Relaxed point defects in KZnP (P63/mmc)

Each is one defect in a periodic cell, named by the atoms that it adds and removes. Nearby atoms may have rearranged, and its site needn't be the most stable one. Unless it was free, the lattice is the bulk crystal's, which may come from another functional.

One P vacancy (K18P17Zn18, charge +3), relaxed in r2SCAN+rVV10:
53
Lattice="0 0 10.026 12.149 0 0 6.0745 10.5213 0" pbc="T T T"
Zn 9.572 0.85 2.506
Zn 2.576 0.854 2.506
Zn 6.074 1.119 2.505
P 4.12 2.404 2.511
P 8.033 2.403 2.498
Zn 4.112 4.704 2.505
Zn 8.043 4.702 2.505
Zn 12.153 5.308 2.506
P 6.077 5.855 2.504
P 10.03 5.861 2.503
P 14.274 5.864 2.505
Zn 6.077 8.132 2.505
Zn 10.16 8.192 2.506
Zn 14.139 8.193 2.506
P 8.079 9.264 2.505
P 12.149 9.345 2.504
P 16.222 9.263 2.503
K 2.07 3.535 5.068
K 6.077 3.515 5.091
K 10.086 3.533 5.067
K 4.06 7.013 5.09
K 8.095 7.012 5.088
K 6.078 10.47 5.071
K 12.151 7.072 5.158
K 10.176 10.488 5.159
K 14.125 10.488 5.158
P 2.024 1.175 7.518
P 6.079 1.179 7.517
P 10.134 1.176 7.514
Zn 4.052 2.348 7.517
Zn 8.106 2.348 7.517
Zn 12.154 2.345 7.517
P 4.055 4.679 7.516
P 8.102 4.679 7.516
P 12.153 4.677 7.516
Zn 10.122 5.846 7.517
Zn 14.183 5.847 7.517
Zn 6.078 5.851 7.517
P 6.078 8.186 7.516
P 10.121 8.184 7.517
P 14.185 8.184 7.517
Zn 8.096 9.356 7.518
Zn 12.153 9.357 7.517
Zn 16.209 9.358 7.517
K 6.076 3.515 9.942
K 4.06 7.012 9.944
K 8.094 7.012 9.945
K 12.151 7.071 9.876
K 10.176 10.488 9.877
K 14.125 10.489 9.875
K 2.071 3.533 9.966
K 10.086 3.535 9.963
K 6.078 10.47 9.962

One P vacancy (K18P17Zn18, charge -3), relaxed in r2SCAN+rVV10:
53
Lattice="0 0 10.026 12.149 0 0 6.0745 10.5213 0" pbc="T T T"
K 6.082 3.506 0.044
K 8.104 6.982 0.046
K 3.971 0.03 0.15
K 8.173 0.039 0.145
K 12.176 0.09 0.109
K 12.166 6.874 0.124
K 4.056 6.994 0.052
Zn 12.213 4.01 2.205
Zn 6.034 1.239 2.444
P 8.042 9.321 2.448
P 16.227 9.323 2.447
P 3.933 2.312 2.465
P 8.125 2.303 2.495
Zn 4.032 4.622 2.502
Zn 8.107 4.62 2.51
P 14.132 5.75 2.544
P 6.072 5.787 2.51
Zn 6.063 8.111 2.482
Zn 10.089 8.108 2.504
Zn 14.206 8.12 2.504
P 12.139 9.328 2.497
Zn 10.585 1.566 2.62
P 10.183 5.696 2.56
Zn 1.3 1.896 2.799
K 3.872 0.098 4.812
K 8.216 0.056 4.835
K 6.074 3.475 4.932
K 12.162 6.954 4.894
K 10.155 3.534 5.037
K 4.062 7.017 4.951
K 8.099 7 4.958
K 6.068 10.427 5.002
K 2.136 3.653 5.126
P 2.052 1.174 7.549
P 6.087 1.164 7.488
P 10.134 1.168 7.532
Zn 4.084 2.329 7.516
Zn 8.102 2.322 7.499
Zn 12.169 2.348 7.519
P 4.089 4.693 7.524
P 8.112 4.678 7.485
P 12.173 4.7 7.507
Zn 6.101 5.862 7.515
Zn 10.15 5.865 7.512
Zn 14.192 5.88 7.522
P 6.091 8.194 7.542
P 10.138 8.191 7.518
P 14.183 8.2 7.525
Zn 8.123 9.366 7.53
Zn 12.156 9.358 7.514
Zn 16.203 9.363 7.541
K 2.185 3.527 9.947
K 10.009 3.511 9.965

One interstitial P atom (K18P19Zn18, charge +1), relaxed in r2SCAN+rVV10:
55
Lattice="0 0 10.026 12.149 0 0 6.0745 10.5213 0" pbc="T T T"
P 11.733 2.45 1.588
Zn 9.995 1.049 2.359
P 8.061 2.359 2.432
Zn 6.077 1.107 2.505
Zn 4.052 4.692 2.498
Zn 8.096 4.702 2.512
Zn 12.137 4.713 2.471
P 6.07 5.838 2.51
P 14.188 5.827 2.46
Zn 14.154 8.145 2.497
Zn 6.073 8.168 2.504
Zn 10.142 8.156 2.513
P 8.107 9.291 2.461
P 12.151 9.327 2.502
P 16.185 9.305 2.549
P 4.083 2.347 2.574
P 10.098 5.841 2.553
Zn 2.157 1.03 2.695
P 12.58 2.401 3.492
K 6.079 3.509 5.034
K 10.094 3.524 5.028
K 4.046 7.008 5.046
K 8.094 7.028 5.024
K 12.171 6.963 5.011
K 14.17 10.504 5.024
K 6.053 10.331 5.139
K 10.152 10.494 5.078
K 2.34 3.722 5.24
P 8.084 4.693 7.391
Zn 10.133 5.858 7.449
P 2.037 1.176 7.536
P 6.079 1.171 7.519
P 10.122 1.171 7.486
Zn 8.093 2.335 7.456
Zn 12.154 2.347 7.516
P 12.155 4.688 7.528
Zn 6.08 5.855 7.521
P 6.08 8.178 7.537
P 10.13 8.184 7.511
P 14.171 8.186 7.52
Zn 12.149 9.346 7.518
Zn 16.187 9.349 7.521
Zn 8.118 9.355 7.519
Zn 4.066 2.337 7.582
Zn 14.173 5.862 7.59
P 4.075 4.696 7.653
K 9.837 3.689 9.8
K 6.098 10.376 9.913
K 2.063 3.512 10
K 6.073 3.511 10.004
K 8.11 7.008 9.994
K 12.123 6.973 10.017
K 16.204 7.027 10.017
K 10.124 10.508 10.016
K 14.151 10.496 9.96

One interstitial P atom (K18P19Zn18, charge -3), relaxed in r2SCAN+rVV10:
55
Lattice="0 0 10.026 12.149 0 0 6.0745 10.5213 0" pbc="T T T"
K 4.051 7.014 0.034
K 12.151 7.011 0.033
K 14.176 10.519 0.033
K 14.168 3.906 0.133
K 10.462 10.314 0.122
K 17.885 10.318 0.133
Zn 2.025 1.169 1.881
Zn 6.069 1.205 2.538
Zn 10.125 1.206 2.54
P 4.054 2.34 2.539
P 12.136 2.345 2.513
Zn 10.086 8.152 2.537
P 8.1 9.326 2.505
P 8.096 2.341 2.557
Zn 4.082 4.648 2.554
Zn 8.092 4.666 2.579
Zn 12.113 4.652 2.559
P 6.078 5.835 2.579
P 10.112 5.831 2.594
P 14.173 5.868 2.591
Zn 6.111 8.156 2.552
Zn 14.172 8.177 2.579
P 12.17 9.332 2.575
P 16.173 9.333 2.577
K 14.172 3.686 4.905
K 10.271 10.421 4.889
K 18.08 10.429 4.885
K 8.102 0.026 5.069
K 4.074 7.005 5.077
K 12.128 7.003 5.08
K 5.945 3.432 5.179
K 10.247 3.436 5.174
K 8.104 7.145 5.167
P 2.035 1.167 6.257
Zn 14.177 5.86 7.53
P 14.182 8.196 7.524
Zn 12.152 9.357 7.527
Zn 16.211 9.364 7.528
P 6.032 1.165 7.585
P 10.176 1.173 7.582
Zn 8.101 2.295 7.586
P 4.017 4.653 7.591
P 8.101 4.676 7.57
P 12.186 4.651 7.593
Zn 6.042 5.868 7.587
Zn 10.158 5.867 7.584
P 6.098 8.228 7.582
P 10.111 8.228 7.59
Zn 3.68 2.131 7.687
Zn 12.52 2.135 7.682
Zn 8.101 9.765 7.685
P 2.023 1.171 9.315
K 5.978 3.451 9.988
K 10.211 3.457 9.99
K 8.094 7.097 9.995

P in place of one K atom (K17P19Zn18, charge +2), relaxed in r2SCAN+rVV10:
54
Lattice="0 0 10.026 12.149 0 0 6.0745 10.5213 0" pbc="T T T"
K 4.009 0.044 0.009
K 6.075 3.456 0.024
K 16.028 6.742 0.004
K 8.262 6.917 0.052
P 5.78 9.636 0.205
P 16.346 9.336 1.825
Zn 6.233 8.094 2.315
Zn 14.184 8.119 2.293
Zn 2.017 1.148 2.445
Zn 10.224 1.221 2.354
P 12.221 9.35 2.436
Zn 6.093 1.167 2.49
P 4.064 2.303 2.508
P 8.139 2.288 2.487
Zn 4.067 4.627 2.521
Zn 8.15 4.643 2.516
Zn 12.174 4.667 2.524
P 10.161 5.821 2.516
P 14.212 5.82 2.55
Zn 10.213 8.145 2.509
P 8.186 9.323 2.516
P 12.2 2.341 2.594
P 6.095 5.8 2.591
K 0.016 0.016 4.985
K 8.069 0.007 4.992
K 6.075 3.513 5.011
K 10.142 3.526 4.999
K 14.169 3.509 5.014
K 8.146 7.011 5.018
K 12.162 7.028 5.009
K 16.182 7.015 5.03
K 10.126 10.52 5.021
P 2.013 1.212 7.404
P 10.089 1.227 7.351
Zn 8.057 2.386 7.45
P 6.056 1.205 7.471
Zn 12.134 2.321 7.517
Zn 4.042 2.355 7.467
P 4.01 4.71 7.491
P 12.125 4.679 7.525
P 8.084 4.752 7.539
Zn 10.133 5.874 7.531
Zn 14.119 5.856 7.52
P 14.133 8.2 7.523
Zn 12.099 9.384 7.517
P 10.063 8.214 7.563
Zn 6.028 5.782 7.731
Zn 8.082 9.462 7.73
Zn 16.047 9.483 7.699
P 5.978 8.394 8.381
K 7.999 0.118 9.95
K 1.953 3.385 10.006
K 10.185 3.438 9.983
K 12.117 6.99 9.987

P in place of one K atom (K17P19Zn18, charge -4), relaxed in r2SCAN+rVV10:
54
Lattice="0 0 10.026 12.149 0 0 6.0745 10.5213 0" pbc="T T T"
K 9.799 10.5 0.004
K 14.492 10.501 0.011
K 12.149 7.02 0.051
Zn 6.073 8.634 1.942
Zn 4.104 4.677 2.417
Zn 8.037 4.677 2.418
P 10.114 5.833 2.448
P 14.177 5.837 2.45
P 6.072 5.913 2.36
Zn 6.066 1.153 2.48
P 4.036 2.334 2.49
P 8.098 2.334 2.478
Zn 12.147 4.675 2.537
Zn 10.118 8.194 2.517
Zn 14.175 8.199 2.527
P 12.145 9.348 2.524
Zn 1.988 1.13 2.576
Zn 10.149 1.14 2.578
P 12.146 2.374 2.685
P 8.173 9.355 2.81
P 16.118 9.369 2.817
K 8.144 6.969 4.916
K 16.153 6.972 4.909
K 6.07 3.494 4.988
K 10.092 3.558 5.01
K 14.194 3.563 5.01
K 6.071 10.452 5.014
K 12.143 7.049 5.07
K 10.101 10.429 5.155
K 14.187 10.434 5.156
P 6.073 7.987 6.874
P 2.005 1.204 7.275
P 10.133 1.206 7.287
Zn 6.072 5.799 7.408
Zn 4.014 2.304 7.485
Zn 8.123 2.305 7.501
Zn 12.144 2.347 7.452
P 4.035 4.638 7.544
P 12.148 4.717 7.544
P 6.07 1.145 7.562
P 8.11 4.638 7.556
Zn 10.11 5.9 7.592
Zn 14.187 5.903 7.589
P 10.043 8.225 7.675
P 14.259 8.228 7.669
Zn 12.15 9.292 7.68
Zn 7.635 9.42 7.944
Zn 16.651 9.42 7.945
P 6.068 9.742 9.846
K 1.908 3.306 10.012
K 10.239 3.307 10.017
K 6.066 3.461 9.968
K 4.131 7.029 9.992
K 8.012 7.026 9.987

P in place of one K atom (K17P19Zn18, charge -1, atomic moments summing to 0.5 μB), loosely relaxed in r2SCAN+rVV10:
54
Lattice="0 0 10.026 12.149 0 0 6.0745 10.5213 0" pbc="T T T"
K 8.225 0.024 0.045
K 10.181 3.396 0.007
K 14.106 3.404 0.019
K 6.078 3.472 0.019
K 8.156 6.945 0.034
K 16.116 6.929 0.046
K 3.93 0.013 0.063
K 12.144 7.027 0.055
Zn 6.086 8.29 2.148
Zn 1.991 1.145 2.511
Zn 10.155 1.146 2.505
Zn 6.073 1.165 2.504
P 4.038 2.336 2.507
P 8.106 2.333 2.5
Zn 4.064 4.673 2.504
Zn 8.08 4.671 2.5
Zn 12.145 4.67 2.53
P 10.122 5.844 2.517
P 14.169 5.845 2.532
P 6.074 5.87 2.47
Zn 10.119 8.19 2.535
Zn 14.177 8.192 2.522
P 12.149 9.352 2.533
P 12.148 2.348 2.581
P 8.127 9.357 2.648
P 16.18 9.352 2.612
K 6.071 3.491 4.979
K 10.12 3.544 4.985
K 14.17 3.538 5.002
K 12.148 7.045 5.037
K 4.083 7.069 4.989
K 8.055 7.059 4.985
K 6.064 10.491 4.988
K 10.117 10.515 5.044
K 14.189 10.505 5.038
P 2.015 1.235 7.398
P 10.107 1.253 7.35
P 6.069 1.181 7.544
Zn 4.049 2.345 7.508
Zn 8.089 2.347 7.468
Zn 12.131 2.36 7.512
P 4.038 4.681 7.508
P 8.114 4.674 7.484
P 12.151 4.719 7.544
Zn 6.087 5.749 7.539
P 6.063 8.112 7.466
Zn 10.122 5.883 7.551
Zn 14.174 5.894 7.565
P 10.085 8.221 7.62
P 14.209 8.227 7.616
Zn 12.149 9.365 7.595
Zn 8.052 9.469 7.712
Zn 16.245 9.496 7.725
P 6.015 9.168 9.425

P in place of one K atom (K17P19Zn18, charge -3, atomic moments summing to 0.5 μB), relaxed in r2SCAN+rVV10:
54
Lattice="0 0 10.026 12.149 0 0 6.0745 10.5213 0" pbc="T T T"
K 9.889 10.517 0.028
K 14.406 10.516 0.031
K 12.147 7.03 0.052
Zn 6.071 8.451 1.962
Zn 4.09 4.68 2.444
Zn 8.05 4.683 2.446
P 6.07 5.904 2.396
Zn 6.069 1.159 2.497
P 4.041 2.339 2.503
P 8.097 2.341 2.494
Zn 12.146 4.672 2.519
P 10.119 5.842 2.479
P 14.172 5.844 2.481
Zn 10.113 8.2 2.527
Zn 14.18 8.204 2.534
P 12.145 9.351 2.537
Zn 1.996 1.139 2.564
Zn 10.143 1.144 2.566
P 12.146 2.355 2.609
P 8.142 9.36 2.735
P 16.15 9.367 2.745
K 8.099 7.022 4.943
K 16.193 7.021 4.941
K 6.07 3.503 4.992
K 10.106 3.549 5.004
K 14.182 3.552 5.006
K 6.073 10.448 5.019
K 12.143 7.056 5.059
K 10.09 10.46 5.124
K 14.2 10.462 5.124
P 6.073 8.039 7.072
P 2.017 1.216 7.328
P 10.123 1.214 7.341
Zn 6.072 5.797 7.44
Zn 4.027 2.329 7.497
Zn 8.116 2.33 7.503
Zn 12.144 2.347 7.463
P 4.032 4.661 7.521
P 8.112 4.661 7.524
P 12.148 4.72 7.535
P 6.072 1.165 7.565
Zn 10.114 5.904 7.581
Zn 14.18 5.905 7.58
P 10.056 8.236 7.66
P 14.24 8.237 7.655
Zn 12.148 9.326 7.654
Zn 7.819 9.419 7.87
Zn 16.467 9.415 7.874
P 6.066 9.419 9.689
K 1.942 3.362 10.015
K 10.202 3.362 10.016
K 6.069 3.482 9.989
K 4.053 6.973 10.01
K 8.086 6.974 10.006

K in place of one P atom (K19P17Zn18, charge +2), loosely relaxed in r2SCAN+rVV10:
54
Lattice="0 0 10.026 12.149 0 0 6.0745 10.5213 0" pbc="T T T"
K 12.004 1.964 1.221
Zn 6.081 1.174 2.508
P 4.142 2.44 2.497
P 8.022 2.456 2.512
Zn 4.066 4.775 2.535
P 6.089 5.894 2.469
P 10.141 5.901 2.517
P 14.198 5.909 2.506
Zn 10.159 8.229 2.51
Zn 14.157 8.224 2.509
P 16.231 9.325 2.519
P 8.103 9.367 2.514
P 12.161 9.394 2.534
Zn 2.432 1.042 2.623
Zn 8.116 4.793 2.559
Zn 12.177 4.813 2.6
Zn 6.109 8.183 2.578
Zn 9.575 0.923 2.654
K 6.074 3.524 5.042
K 8.137 7.02 5.032
K 16.176 7.014 5.034
K 12.152 0.065 5.067
K 2.033 3.513 5.054
K 10.142 3.5 5.059
K 12.158 7.019 5.058
K 10.189 10.514 5.124
K 14.09 10.486 5.17
P 6.077 8.164 7.342
Zn 6.077 5.842 7.449
P 6.074 1.175 7.548
Zn 4.052 2.343 7.529
Zn 8.1 2.341 7.527
P 4.057 4.682 7.472
P 8.098 4.683 7.451
Zn 14.17 5.847 7.516
Zn 10.135 5.853 7.497
P 10.132 8.18 7.509
P 14.172 8.176 7.524
Zn 8.118 9.345 7.458
Zn 12.149 9.347 7.543
Zn 16.19 9.345 7.488
Zn 12.155 2.341 7.644
P 12.151 4.669 7.599
P 2.021 1.164 7.655
P 10.137 1.168 7.693
K 6.112 9.99 9.811
K 9.859 3.733 9.927
K 6.076 3.547 9.98
K 2.253 3.675 9.962
K 8.121 7.015 9.968
K 12.155 7.015 10.018
K 16.192 7.006 9.971
K 10.169 10.51 9.975
K 14.119 10.496 9.957

K in place of one P atom (K19P17Zn18, charge +4), relaxed in r2SCAN+rVV10:
54
Lattice="0 0 10.026 12.149 0 0 6.0745 10.5213 0" pbc="T T T"
Zn 2.728 0.78 2.499
Zn 9.398 0.758 2.496
Zn 6.071 1.117 2.495
K 12.115 2.271 2.462
P 4.133 2.428 2.494
P 8.017 2.42 2.468
Zn 4.123 4.719 2.499
Zn 8.037 4.713 2.497
Zn 12.155 5.451 2.497
P 6.082 5.862 2.494
P 10.019 5.864 2.484
P 14.287 5.863 2.492
Zn 6.079 8.13 2.499
Zn 10.168 8.195 2.497
Zn 14.134 8.189 2.497
P 8.074 9.256 2.493
P 12.154 9.348 2.495
P 16.227 9.252 2.492
K 6.077 3.518 5.085
K 2.149 3.579 5.136
K 10.001 3.583 5.141
K 4.061 7.011 5.084
K 8.094 7.012 5.082
K 12.151 7.081 5.172
K 6.079 10.373 5.154
K 10.188 10.484 5.175
K 14.109 10.48 5.179
P 2.025 1.176 7.508
P 6.076 1.178 7.504
P 10.129 1.175 7.499
Zn 4.063 2.348 7.509
Zn 8.09 2.347 7.508
Zn 12.152 2.344 7.511
P 4.064 4.686 7.503
P 8.09 4.686 7.499
P 12.152 4.677 7.499
Zn 6.077 5.851 7.507
Zn 10.117 5.856 7.508
Zn 14.187 5.856 7.508
P 6.077 8.174 7.503
P 10.12 8.182 7.505
P 14.182 8.182 7.506
Zn 8.106 9.348 7.51
Zn 16.197 9.347 7.509
Zn 12.15 9.356 7.51
K 12.15 7.077 9.839
K 10.185 10.486 9.838
K 14.11 10.484 9.83
K 6.075 3.522 9.921
K 2.155 3.586 9.868
K 9.995 3.589 9.857
K 4.062 7.01 9.926
K 8.091 7.011 9.926
K 6.076 10.364 9.85

K in place of one P atom (K19P17Zn18, charge -2), relaxed in r2SCAN+rVV10:
54
Lattice="0 0 10.026 12.149 0 0 6.0745 10.5213 0" pbc="T T T"
K 6.062 3.472 0.04
K 4.107 7.018 0.011
K 8.04 7.046 0.034
K 5.995 10.343 0.015
K 12.143 7.008 0.095
K 10.065 10.511 0.072
K 14.238 10.507 0.144
K 12.148 3.454 1.265
Zn 1.878 1.113 2.069
P 10.104 5.782 2.275
P 14.198 5.774 2.26
P 4.04 2.272 2.548
Zn 4.055 4.611 2.504
Zn 8.092 4.622 2.518
P 6.072 5.787 2.515
Zn 10.106 8.105 2.534
Zn 14.202 8.1 2.482
P 12.159 9.302 2.544
Zn 6.076 1.165 2.579
Zn 10.37 1.201 2.599
P 8.12 2.279 2.577
Zn 6.082 8.115 2.575
P 16.204 9.287 2.604
P 8.112 9.279 2.657
Zn 12.155 5.187 3.465
K 10.09 10.518 4.925
K 2.031 3.383 4.973
K 6.089 3.493 4.951
K 8.16 6.934 4.992
K 16.116 6.934 4.963
K 6.12 10.518 4.979
K 14.229 10.52 4.955
K 10.108 3.47 5.057
K 12.13 7.388 5.244
P 2.038 1.143 7.443
Zn 4.07 2.301 7.395
P 4.057 4.661 7.393
P 8.082 4.667 7.439
Zn 6.066 5.837 7.448
Zn 8.085 2.301 7.454
P 6.076 8.165 7.472
Zn 8.104 9.338 7.509
Zn 16.195 9.331 7.513
P 10.118 1.144 7.579
P 6.08 1.155 7.561
Zn 12.16 2.302 7.642
Zn 10.144 5.818 7.613
Zn 14.138 5.804 7.586
P 10.122 8.172 7.626
P 14.182 8.166 7.601
Zn 12.159 9.364 7.657
P 12.14 4.614 7.896
K 2.514 3.443 9.865
K 9.634 3.459 9.911

K in place of one P atom (K19P17Zn18, charge +3, atomic moments summing to 0.5 μB), loosely relaxed in r2SCAN+rVV10:
54
Lattice="0 0 10.026 12.149 0 0 6.0745 10.5213 0" pbc="T T T"
K 12.038 1.94 2.44
Zn 9.352 0.777 2.501
Zn 2.689 0.867 2.497
Zn 6.079 1.166 2.497
P 4.157 2.464 2.487
P 8.008 2.466 2.493
Zn 4.074 4.776 2.497
Zn 8.09 4.784 2.499
Zn 12.161 5.093 2.502
P 6.083 5.881 2.487
P 10.088 5.916 2.497
P 14.23 5.917 2.484
Zn 6.1 8.161 2.498
Zn 10.17 8.232 2.497
Zn 14.146 8.224 2.496
P 8.093 9.312 2.488
P 16.23 9.287 2.493
P 12.161 9.392 2.493
K 6.077 3.535 5.063
K 2.116 3.579 5.08
K 10.036 3.584 5.098
K 4.051 7.012 5.06
K 8.109 7.015 5.063
K 12.155 7.05 5.093
K 10.193 10.493 5.149
K 6.082 10.381 5.163
K 14.102 10.483 5.177
P 2.029 1.174 7.505
P 6.076 1.175 7.504
P 10.128 1.173 7.511
Zn 4.06 2.35 7.508
Zn 12.155 2.348 7.513
Zn 8.093 2.35 7.509
P 4.059 4.683 7.498
P 8.097 4.686 7.501
P 12.153 4.679 7.508
Zn 6.077 5.845 7.507
Zn 14.179 5.849 7.509
Zn 10.128 5.853 7.508
P 6.079 8.17 7.498
P 10.127 8.179 7.503
P 14.177 8.176 7.504
Zn 8.114 9.347 7.507
Zn 12.149 9.344 7.509
Zn 16.194 9.343 7.508
K 6.086 10.359 9.837
K 14.104 10.483 9.837
K 6.076 3.534 9.942
K 2.126 3.583 9.924
K 10.024 3.595 9.907
K 4.052 7.01 9.943
K 8.108 7.015 9.943
K 12.155 7.05 9.92
K 10.192 10.495 9.861

K in place of one P atom (K19P17Zn18, charge +1, atomic moments summing to 0.5 μB), loosely relaxed in r2SCAN+rVV10:
54
Lattice="0 0 10.026 12.149 0 0 6.0745 10.5213 0" pbc="T T T"
K 8.064 0.024 0.001
K 12.113 7.027 0
K 10.113 10.518 0.02
K 12.833 1.933 1.26
P 4.053 2.403 2.297
P 8.056 9.328 2.402
Zn 6.024 1.185 2.492
Zn 9.953 1.176 2.512
P 8.016 2.379 2.544
Zn 4.027 4.717 2.519
Zn 8.041 4.71 2.544
Zn 12.072 4.806 2.537
P 6.031 5.874 2.478
P 10.059 5.883 2.545
P 14.135 5.858 2.491
Zn 10.097 8.212 2.498
Zn 14.127 8.218 2.508
P 16.173 9.378 2.516
Zn 6.032 8.185 2.56
P 12.111 9.376 2.553
Zn 2.54 0.907 3.108
K 8.073 0.028 5.037
K 6.03 3.489 4.997
K 10.116 3.502 5.028
K 14.146 3.504 5.045
K 8.096 7.039 5.012
K 12.119 7.026 5.037
K 16.168 7.028 4.984
K 12.153 0.05 5.051
K 10.284 10.41 5.248
P 4.053 4.693 7.376
Zn 6.073 5.847 7.439
Zn 14.159 5.872 7.445
P 6.064 8.171 7.378
Zn 16.173 9.358 7.448
Zn 4.04 2.339 7.54
Zn 8.09 2.347 7.517
P 8.091 4.682 7.474
Zn 10.116 5.848 7.515
P 14.166 8.192 7.509
Zn 8.094 9.361 7.543
P 6.073 1.176 7.574
P 10.114 1.176 7.596
Zn 12.137 2.345 7.631
P 12.142 4.678 7.552
P 10.116 8.178 7.568
Zn 12.153 9.353 7.584
P 2.001 1.182 7.773
K 2.31 3.871 9.833
K 5.9 10.074 9.846
K 6.102 3.545 9.983
K 9.954 3.605 10.01
K 8.081 6.981 9.994
K 16.181 7.025 9.985

K in place of one P atom (K19P17Zn18, charge -1, atomic moments summing to 0.5 μB), relaxed in r2SCAN+rVV10:
54
Lattice="0 0 10.026 12.149 0 0 6.0745 10.5213 0" pbc="T T T"
K 6.077 3.487 0.033
K 4.104 7.03 -0.001
K 8.049 7.025 0.013
K 6.075 10.372 0.025
K 12.144 7.001 0.086
K 10.09 10.484 0.062
K 14.211 10.487 0.072
K 12.157 3.408 1.242
P 10.123 5.788 2.336
P 14.193 5.789 2.283
Zn 1.975 1.118 2.356
Zn 10.211 1.132 2.365
P 4.05 2.302 2.546
Zn 8.103 4.649 2.522
Zn 4.054 4.652 2.514
P 6.078 5.797 2.515
Zn 10.113 8.111 2.501
Zn 14.188 8.11 2.498
P 12.148 9.31 2.548
Zn 6.078 1.149 2.57
P 8.105 2.298 2.567
Zn 6.07 8.125 2.57
P 8.105 9.287 2.619
P 16.191 9.288 2.61
Zn 12.182 5.102 3.448
K 12.143 0.029 4.972
K 2.078 3.422 5.046
K 10.102 3.442 5.046
K 6.079 3.496 4.962
K 16.132 6.949 4.986
K 8.147 6.959 4.996
K 10.096 10.503 4.974
K 14.209 10.503 4.97
K 12.13 7.317 5.223
Zn 4.075 2.302 7.449
P 4.067 4.662 7.413
P 8.079 4.665 7.424
Zn 6.072 5.843 7.447
P 2.03 1.145 7.507
P 6.08 1.149 7.549
P 10.122 1.144 7.539
Zn 8.084 2.306 7.451
P 6.073 8.17 7.476
Zn 8.099 9.334 7.512
Zn 16.195 9.333 7.513
Zn 12.149 2.313 7.64
Zn 10.14 5.814 7.59
Zn 14.146 5.81 7.587
P 10.118 8.167 7.598
P 14.177 8.165 7.592
Zn 12.149 9.352 7.61
P 12.141 4.621 7.885
K 2.519 3.471 9.875
K 9.633 3.476 9.891

K in place of one Zn atom (K19P18Zn17, charge -1), loosely relaxed in r2SCAN+rVV10:
54
Lattice="0 0 10.026 12.149 0 0 6.0745 10.5213 0" pbc="T T T"
K 2.274 3.657 0
K 9.84 3.716 0.046
K 6.103 10.183 0.037
P 12.145 2.335 2.257
Zn 2.022 1.168 2.438
Zn 10.123 1.165 2.441
Zn 12.15 4.671 2.441
P 12.148 9.35 2.436
Zn 6.071 1.165 2.466
P 4.05 2.336 2.492
P 8.093 2.337 2.48
P 6.07 5.839 2.548
P 10.12 5.845 2.535
P 14.174 5.843 2.518
Zn 10.126 8.18 2.496
Zn 14.172 8.178 2.476
P 8.1 9.345 2.525
P 16.198 9.344 2.493
Zn 4.048 4.671 2.567
Zn 8.086 4.675 2.571
Zn 6.073 8.167 2.57
K 6.074 3.479 5.045
K 16.174 7.025 5.047
K 12.159 7.066 5.003
K 10.167 10.508 5
K 14.103 10.48 4.963
K 12.175 0.091 5.059
K 14.047 3.438 5.117
K 10.239 3.476 5.078
K 8.125 7.026 5.051
P 10.015 1.098 7.175
P 2.122 1.108 7.343
Zn 8.1 2.299 7.447
P 12.154 4.815 7.359
Zn 16.166 9.368 7.449
Zn 4.059 2.299 7.476
P 4.049 4.679 7.479
P 8.111 4.679 7.494
Zn 6.079 5.845 7.504
Zn 10.158 5.892 7.479
Zn 14.151 5.894 7.486
P 6.081 8.184 7.504
Zn 8.146 9.365 7.473
Zn 12.159 9.363 7.526
P 6.08 1.176 7.55
P 10.131 8.195 7.551
P 14.184 8.195 7.574
K 12.076 2.311 8.835
K 8.13 0.019 9.946
K 4.046 0.004 9.962
K 6.07 3.497 9.971
K 8.11 7.021 9.984
K 12.152 7.015 9.971
K 16.193 7.012 9.98
